Relaxed structures: amorphous La51Ti35Lu14 oxide

A learned potential made each cell by melting and quenching, and DFT then relaxed it at 0 K.

A cell of the glass, with its volume free (La19Lu5O62Ti13), relaxed in r2SCAN+rVV10:
99
Lattice="11.2422 0 0 0 11.2422 0 0 0 11.2422" pbc="T T T"
O 9.248 4.977 0.036
O 5.288 3.228 0.192
O 3.724 5.652 0.153
O 0.929 4.773 0.263
O 1.004 7.545 0.272
La 10.049 0.731 0.59
Lu 7.495 3.782 0.74
Ti 4.064 0.264 0.927
La 2.806 3.344 0.952
O 8.08 10.711 1.126
Lu 3.194 7.787 1.172
La 7.676 7.089 1.384
O 3.436 9.923 1.485
O 0.68 1.949 1.627
O 8.28 2.057 1.954
O 10.937 10.374 1.997
O 5.076 7.35 2.146
O 5.542 0.209 2.337
O 3.307 1.345 2.282
La 0.271 6.12 2.255
O 9.694 7.356 2.398
Ti 7.322 0.491 2.488
O 7.242 4.817 2.567
O 10.241 3.986 2.831
O 1.87 7.876 2.84
O 1.682 4.149 2.877
La 1.644 10.916 3.079
Ti 0.342 2.867 3.173
O 4.395 4.04 3.335
La 5.405 9.181 3.542
La 9.752 9.323 3.505
Lu 5.605 5.8 3.585
O 7.231 7.49 3.734
O 7.65 10.393 3.744
O 11.004 1.201 4.069
La 4.622 1.903 4.084
La 8.451 3.261 4.144
O 6.978 1.529 4.173
O 3.324 9.699 4.495
O 3.731 6.917 4.67
Ti 2.019 7.961 4.728
O 0.554 9.272 4.794
La 2.714 4.737 4.895
O 0.939 6.404 4.867
O 2.189 1.053 5.107
O 0.55 3.356 5.151
O 8.52 5.197 5.56
O 5.838 5.534 5.725
Lu 8.012 7.566 5.784
O 6.226 8.974 5.829
Ti 0.354 1.529 5.857
O 9.135 9.483 5.997
La 7.45 11.115 5.982
O 5.15 0.682 6.094
O 9.737 1.695 6.29
O 3.986 3.261 6.373
O 6.862 3.001 6.542
La 10.895 5.072 6.638
La 3.088 10.702 6.56
O 2.254 8.369 6.673
Ti 7.254 4.815 6.831
La 4.759 7.352 6.783
Lu 11.156 9.05 6.909
O 9.936 7.14 6.981
O 0.745 11.17 7.154
Ti 5.196 2.104 7.325
O 2.147 5.125 7.281
O 1.036 2.621 7.586
O 7.16 6.673 7.602
Ti 2.667 3.416 7.861
O 8.64 4.462 8.119
O 3.571 1.504 8.166
O 6.493 1.039 8.425
La 8.84 2.093 8.411
O 5.462 9.043 8.571
O 5.425 3.442 8.866
O 4.575 6.266 8.948
O 0.252 8.213 8.985
O 11.039 5.305 9.09
La 8.917 6.608 9.154
O 9.222 0.071 9.419
La 1.335 0.924 9.365
La 1.992 6.334 9.542
O 2.804 3.867 9.604
Ti 5.077 7.911 9.854
Ti 5.872 1.953 10.082
O 10.719 2.477 10.117
La 7.366 10.255 10.096
Ti 4.978 4.852 10.244
O 3.397 8.3 10.316
O 7.588 2.192 10.512
Ti 10.771 4.256 10.552
O 0.431 10.508 10.642
Ti 11.145 8.772 10.659
O 6.583 5.498 10.764
O 9.314 8.366 10.75
O 5.506 0.334 10.905
O 2.966 1.148 11
O 6.389 8.329 11.044

A cell of the glass, with its volume free (La19Lu5O62Ti13), relaxed in r2SCAN+rVV10:
99
Lattice="11.2887 0 0 0 11.2887 0 0 0 11.2887" pbc="T T T"
O 6.626 7.127 0.388
O 3.473 9.73 0.433
Ti 5.082 8.411 0.476
O 9.188 8.367 0.505
O 7.921 3.185 0.672
La 4.518 2.609 1.001
O 10.666 3.708 0.998
O 8.641 0.377 1.12
Ti 9.405 2.181 1.069
O 2.669 4.188 1.102
O 5.204 0.331 1.217
O 6.744 9.475 1.254
O 11.187 1.072 1.422
O 5.629 4.682 1.426
La 11.007 6.128 1.563
Ti 7.828 7.881 1.633
La 10.586 9.971 1.577
O 2.563 1.606 2.329
O 4.57 8.228 2.287
O 8.644 6.274 2.412
Lu 6.857 0.276 2.517
La 4.068 5.959 2.683
La 3.587 10.63 2.756
Ti 0.934 1.063 2.894
Ti 2.012 3.744 2.856
La 7.36 4.181 2.929
O 1.256 10.465 2.894
O 9.09 2.427 3.002
O 6.061 2.235 3.052
O 1.57 5.486 3.091
O 10.912 7.982 3.062
O 7.901 8.703 3.437
O 3.654 3.692 3.589
O 0.695 2.76 3.751
O 6.203 6.061 3.863
O 5.642 11.017 4.165
O 11.035 0.583 4.489
La 5.634 8.612 4.514
Ti 9.837 1.931 4.642
La 9 7.099 4.748
La 1.131 8.674 4.658
Lu 4.741 2.14 4.779
O 3.334 9.294 4.761
O 3.013 0.901 5.034
O 4.206 6.645 5.21
O 8.562 1.117 5.619
Ti 5.939 5.675 5.693
O 5.363 3.946 5.758
O 7.85 4.909 5.773
Lu 1.241 1.643 6.031
O 10.575 2.961 5.979
O 10.121 9.006 5.951
O 1.522 6.759 6.104
O 7.021 7.415 6.097
O 1.256 10.481 6.519
O 2.342 3.41 6.608
La 7.998 10.253 6.578
Ti 3.185 6.789 6.838
O 5.785 9.698 6.81
La 3.675 10.649 6.804
O 9.795 6.282 7.052
O 4.858 1.728 7.237
La 0.612 4.798 7.312
Ti 11.118 9.715 7.33
O 5.04 5.914 7.415
Ti 8.481 5.147 7.512
Lu 4.131 3.928 7.671
O 3.461 8.301 7.757
La 9.494 1.881 7.929
O 0.541 1.611 8.061
O 9.925 10.806 8.07
O 7.46 0.567 8.262
O 2.646 5.611 8.275
La 5.924 7.931 8.374
Ti 6.168 1.795 8.511
O 7.106 3.352 8.477
O 9.767 4.152 8.501
O 0.27 8.371 8.459
O 7.649 6.166 8.779
O 7.963 9.03 8.836
O 2.999 10.759 9.206
La 9.619 7.546 9.503
O 0.872 4.106 9.827
O 4.517 3.984 9.89
La 2.098 8.573 10.018
O 5.646 1.069 10.102
La 0.958 0.945 10.205
O 5.448 9.53 10.184
O 9.933 2.112 10.39
Ti 10.468 3.995 10.414
Lu 2.688 5.224 10.502
La 7.49 10.634 10.49
La 6.716 4.854 10.612
Ti 4.124 11.144 10.62
O 9.619 5.585 10.78
O 4.064 7.072 10.926
O 0.396 10.048 10.904
O 3.068 1.272 11.015
O 1.146 6.752 11.132

A cell of the glass, with its volume free (La19Lu5O62Ti13), relaxed in r2SCAN+rVV10:
99
Lattice="11.1848 0 0 0 11.1848 0 0 0 11.1848" pbc="T T T"
La 2.803 0.402 0.316
O 5.357 0.907 0.259
O 7.097 9.804 0.265
O 7.813 7.073 0.434
O 0.35 0.652 0.647
O 2.39 7.525 0.58
O 8.571 1.935 0.665
Ti 2.516 5.735 0.78
O 4.328 9.544 0.864
O 10.37 6.491 1.092
La 0.543 3.204 1.255
O 6.594 4.894 1.362
Ti 5.663 10.614 1.384
O 2.671 2.288 1.647
La 5.099 3.065 1.596
La 5.662 7.072 1.722
O 10.557 9.417 1.709
O 3.966 5.342 1.823
Lu 8.654 5.478 1.922
O 1.351 5.516 2.119
Lu 0.624 7.706 2.096
Ti 0.039 11.15 2.264
O 9.186 0.137 2.362
O 9.613 3.591 2.607
O 4.569 0.352 2.844
Ti 8.711 1.926 2.785
O 6.908 1.986 2.771
O 6.281 9.574 2.868
O 1.647 10.534 2.99
O 0.067 1.588 3.15
O 7.477 6.901 3.343
La 8.577 9.19 3.283
O 10.342 7.585 3.8
La 2.565 1.477 3.948
La 3.964 9.332 3.92
O 1.75 3.54 4.031
O 4.852 7.146 4
O 2.02 7.935 3.959
La 2.76 5.588 4.106
O 8.712 1.675 4.651
O 4.578 2.956 4.686
La 6.199 1.096 4.788
La 10.844 3.274 4.9
Ti 6.517 7.06 4.951
O 9.23 4.88 5.051
Ti 10.099 6.507 5.233
O 0.542 5.595 5.418
La 0.531 9.523 5.361
O 9.414 10.011 5.361
O 6.425 8.774 5.645
O 1.182 0.607 5.827
O 4.296 10.742 5.834
O 5.96 5.576 5.944
O 8.252 6.941 5.936
Ti 5.009 3.671 6.314
O 3.447 5.269 6.416
O 6.628 2.864 6.455
O 10.64 7.663 6.648
La 9.098 0.762 6.934
O 6.826 11.136 6.958
O 9.983 2.906 7.205
La 7.993 4.793 7.182
Ti 5.433 9.835 7.157
O 4.536 8.072 7.361
La 8.512 8.672 7.352
O 1.745 9.004 7.39
O 4.184 2.515 7.494
Ti 4.549 6.229 7.505
La 1.25 6.315 7.56
La 2.595 0.595 7.705
O 1.529 3.756 7.885
O 10.47 10.374 8.107
O 5.462 4.843 8.258
Ti 11.076 3.564 8.511
O 10.441 5.243 8.55
O 4.48 10.633 8.567
O 6.566 9.075 8.683
Ti 0.601 9.286 8.776
O 3.28 6.232 8.901
O 7.856 6.546 8.934
La 5.968 1.516 9.176
O 7.508 3.435 9.189
O 8.39 1.046 9.318
Lu 3.362 3.804 9.258
O 0.427 7.621 9.455
O 2.883 1.746 9.698
La 3.698 8.472 9.765
O 9.033 8.736 9.847
O 1.796 10.207 9.775
O 10.711 2.694 10.09
Lu 6.653 5.16 10.304
Lu 9.754 6.624 10.252
Ti 7.216 8.289 10.258
Ti 8.84 2.845 10.359
O 5.088 3.545 10.528
O 5.517 7.205 10.489
O 1.921 4.475 10.784
O 8.87 4.601 11.014
La 9.285 10.847 10.962

A cell of the glass, with its volume free (La19Lu5O62Ti13), relaxed in r2SCAN+rVV10:
99
Lattice="11.4616 0 0 0 11.4616 0 0 0 11.4616" pbc="T T T"
O 11.044 0.332 0.031
O 1.105 7.116 0.03
O 5.204 8.331 0.072
La 1.744 10.636 0.052
O 3.933 3.304 0.2
O 9.149 6.476 0.206
La 2.002 5.034 0.437
La 10.621 8.162 0.42
O 6.576 2.633 0.518
O 6.444 5.649 0.505
O 8.511 0.649 1.044
Ti 2.941 2.028 1.206
O 9.331 3.146 1.163
O 1.359 2.81 1.29
O 4.016 6.04 1.308
Ti 10.163 11.202 1.622
Lu 5.287 4.179 1.721
O 9.145 9.663 1.724
O 2.781 0.313 1.837
Ti 7.736 2.382 1.839
O 0.271 10.125 1.906
La 6.698 10.368 1.961
La 8.241 6.161 2.322
O 10.835 7.427 2.686
O 3.887 2.82 2.828
O 7.253 3.906 2.771
O 1.281 5.167 2.777
La 11.085 3.201 2.904
O 1.998 8.229 2.997
O 4.74 9.884 3.029
O 6.85 8.04 3.127
O 6.971 1.141 3.189
La 4.319 7.595 3.157
O 10.246 0.538 3.306
Ti 0.92 6.856 3.495
O 9.85 5.051 3.633
O 5.02 5.331 3.669
La 2.594 10.574 3.772
La 10.623 9.427 4.135
Lu 2.831 4.199 4.213
O 1.243 2.821 4.511
O 8.162 10.095 4.506
Lu 8.512 0.775 4.714
O 7.495 5.961 4.734
O 2.647 6.328 4.672
O 9.502 2.723 4.844
Ti 7.567 8.383 4.819
La 5.227 1.798 4.872
Ti 8.82 4.489 5.008
O 9.214 7.771 5.071
Ti 5.92 5.081 5.268
O 0.406 7.396 5.322
O 0.721 10.662 5.28
O 3.51 0.454 5.509
O 7.036 3.615 5.58
O 3.395 8.847 5.604
O 4.368 3.885 5.773
La 0.219 1.362 5.975
Ti 2.249 7.51 6.05
O 6.869 0.875 6.219
O 6.734 8.628 6.454
O 9.592 4.901 6.581
O 9.534 0.626 6.693
O 5.698 6.149 6.763
Lu 10.112 7.057 6.92
La 3.335 10.602 7.327
O 2.807 6.502 7.423
O 1.407 8.877 7.445
La 8.126 2.665 7.488
O 10.021 9.267 7.497
O 0.485 3.071 7.611
La 7.705 10.646 7.676
Ti 6.628 7.399 7.966
Ti 0.116 9.968 8.111
O 1.107 0.19 8.171
La 4.371 4.724 8.193
O 8.287 6.825 8.196
O 11.409 6.178 8.438
O 3.67 2.501 8.523
Ti 11.216 4.364 8.639
O 5.21 11.087 8.65
O 6.471 3.593 8.895
O 6.57 8.924 9.104
O 7.865 1.004 9.196
Lu 1.795 2.087 9.187
O 9.571 3.732 9.239
O 5.897 6.403 9.423
La 1.905 7.502 9.376
O 0.211 9.392 9.822
O 3.349 9.493 9.761
La 5.401 1.69 10.031
O 0.855 3.911 10.02
La 7.91 5.296 10.134
Ti 5.175 9.789 10.086
O 3.499 5.942 10.19
La 9.48 1.76 10.702
O 2.701 1.119 10.859
Ti 4.986 6.596 11.208
O 5.613 11.016 11.325

A cell of the glass, with its volume free (La18Lu6O62Ti13), relaxed in r2SCAN+rVV10:
99
Lattice="11.1829 0 0 0 11.1829 0 0 0 11.1829" pbc="T T T"
O 9.3 2.038 0.133
O 10.771 10.453 0.088
O 0.699 2.61 0.17
O 0.258 7.954 0.312
O 6.893 3.426 0.399
Ti 1.623 6.482 0.587
La 5.21 4.951 0.751
O 3.544 3.101 1.129
O 7.886 5.985 1.131
La 7.353 10.838 1.131
Lu 10.85 1.065 1.398
La 4.349 8.476 1.39
Lu 3.465 0.883 1.478
Ti 10.617 9.155 1.632
O 2.53 9.995 1.551
La 8.817 3.84 1.723
O 0.21 5.62 1.749
O 3.002 6.031 1.734
O 5.252 10.977 1.93
O 9.369 7.908 1.954
O 9.573 10.637 2.315
O 1.557 1.11 2.41
O 7.78 1.625 2.445
La 1.668 3.708 2.365
Ti 7.451 7.203 2.509
O 6.782 8.932 2.501
O 5.705 6.541 2.629
O 10.635 2.674 2.827
O 0.309 8.981 3.217
O 7.198 4.031 3.457
Lu 1.938 10.479 3.766
La 10.77 6.63 3.85
O 3.843 8.766 3.965
Lu 5.402 10.247 3.977
O 3.652 0.526 4.136
Ti 7.366 2.226 4.062
O 8.295 6.752 4.084
O 9.767 4.524 4.303
O 2.047 5.525 4.532
La 4.348 6.486 4.512
La 9.478 10.33 4.623
O 6.243 0.97 4.691
Ti 10.703 2.418 4.677
O 8.954 1.591 4.841
O 0.151 0.609 4.92
O 1.425 2.915 4.877
Ti 8.023 4.931 5.053
O 7.178 9.558 5.251
O 4.219 3.791 5.609
Ti 2.442 4.191 5.715
Lu 4.449 1.556 5.837
O 6.42 5.931 5.75
O 10.227 8.337 5.788
O 7.36 3.391 5.886
O 1.779 9.729 5.956
O 4.811 10.437 6.33
O 10.491 2.913 6.488
O 8.953 5.551 6.633
O 3.883 7.459 6.595
Ti 3.393 9.223 6.606
La 7.858 7.609 6.721
Ti 6.827 10.662 6.735
O 8.686 11.006 6.918
Lu 8.557 2.04 7.131
La 0.885 1.026 7.268
O 6.319 1.178 7.283
O 2.165 4.737 7.39
Ti 11.136 8.528 7.397
O 3.129 1.505 7.554
La 6.025 4.586 7.745
La 10.963 4.96 7.804
O 0.971 7.146 7.82
O 6.78 9.556 8.186
O 0.25 10.119 8.331
O 3.212 9.392 8.403
O 9.674 8.061 8.455
O 6.63 6.843 8.589
O 7.756 3.338 8.71
O 9.933 1.423 8.79
O 0.738 2.952 8.756
La 3.173 6.715 8.807
La 4.837 0.119 9.056
La 9.189 10.435 9.294
O 4.414 4.91 9.485
O 5.303 2.419 9.607
La 2.82 3.085 9.813
Ti 6.4 8.229 9.902
O 10 4.559 9.998
O 7.205 0.55 10.118
Ti 7.027 2.4 10.109
Ti 10.547 2.781 10.074
O 1.672 5.388 10.379
La 1.743 9.834 10.43
O 3.037 0.672 10.528
O 5.32 9.584 10.59
O 7.995 8.713 10.699
La 9.482 6.799 10.811
O 2.748 7.783 10.872
O 5.565 7.08 11.016

A cell of the glass, with its volume free (La19Lu5O62Ti13), relaxed in r2SCAN+rVV10:
99
Lattice="11.2584 0 0 0 11.2584 0 0 0 11.2584" pbc="T T T"
O 0.517 4.175 0.024
O 8.973 6.578 0.25
Ti 7.934 10.553 0.635
O 4.043 0.709 0.763
O 0.759 9.355 0.925
La 2.556 7.678 1.008
La 7.144 2.58 1.117
La 2.144 3.067 1.249
O 3.707 4.999 1.301
Lu 1.936 11.149 1.341
O 0.345 1.447 1.435
O 8.945 9.199 1.378
La 10.227 5.095 1.511
O 6.035 9.913 1.472
La 7.253 7.451 1.621
O 8.171 0.53 2.034
O 6.947 5.298 2.364
O 0.941 6.466 2.357
O 3.21 9.625 2.414
O 4.829 7.511 2.478
O 8.979 3.37 2.584
O 5.526 3.139 2.929
O 2.861 1.553 3.019
La 10.73 8.974 2.972
Ti 5.004 9.38 3.003
Lu 4.888 5.432 3.086
O 0.785 3.947 3.155
La 10.239 1.568 3.323
O 9.441 6.927 3.389
O 5.447 0.099 3.502
Ti 4.598 1.671 3.534
O 1.115 10.689 3.559
Ti 1.342 5.522 3.87
O 6.694 8.898 3.906
Lu 7.462 3.907 4.028
Lu 7.52 10.938 4.139
O 3.087 5.284 4.393
O 1.572 7.9 4.365
Ti 2.353 9.481 4.364
O 9.644 10.557 4.363
O 8.018 1.824 4.634
O 4.191 9.301 4.749
O 5.881 5.528 5.04
Ti 9.639 6.506 5.099
O 4.315 2.11 5.25
O 8.962 4.762 5.275
La 2.092 1.313 5.44
O 11.145 1.789 5.404
O 0.162 5.761 5.353
La 5.653 7.85 5.848
O 7.996 6.89 6.095
O 10.228 8.059 6.119
O 1.858 9.941 6.079
O 6.69 3.427 6.187
O 7.047 0.014 6.276
La 4.252 4.117 6.449
Ti 7.642 1.716 6.492
La 10.708 10.813 6.574
O 2.056 3.288 6.702
Ti 7.396 5.086 6.73
La 10.827 3.687 6.831
La 1.392 7.503 6.923
O 9.212 1.368 7.301
O 3.762 8.054 7.546
Ti 8.729 8.087 7.466
O 1.446 0.667 7.639
O 6.906 8.646 7.707
O 8.642 4.47 7.844
O 6.114 5.71 7.894
O 9.384 9.678 8.134
O 4.222 2.565 8.285
O 1.048 5.568 8.309
O 6.843 1.888 8.386
O 0.786 8.939 8.646
La 2.599 10.285 8.724
La 7.444 10.812 8.75
Lu 2.08 2.372 8.797
O 9.151 7.067 8.813
O 0.065 2.956 8.879
O 4.879 0.049 9.321
Ti 5.425 1.915 9.418
La 5.231 7.829 9.365
La 7.902 5.202 9.909
Ti 1.455 5.389 10.028
O 2.874 3.912 10.249
O 3.278 6.364 10.197
La 10.386 8.536 10.39
O 1.74 0.919 10.451
O 6.9 9.333 10.534
La 10.514 1.804 10.585
O 5.614 3.456 10.613
O 9.178 11.002 10.608
O 3.813 9.336 10.789
Ti 4.383 4.964 10.884
O 5.86 6.178 10.915
O 0.728 6.818 10.861
O 6.624 0.732 10.986
O 8.839 3.467 11.091
Ti 5.038 10.74 11.251
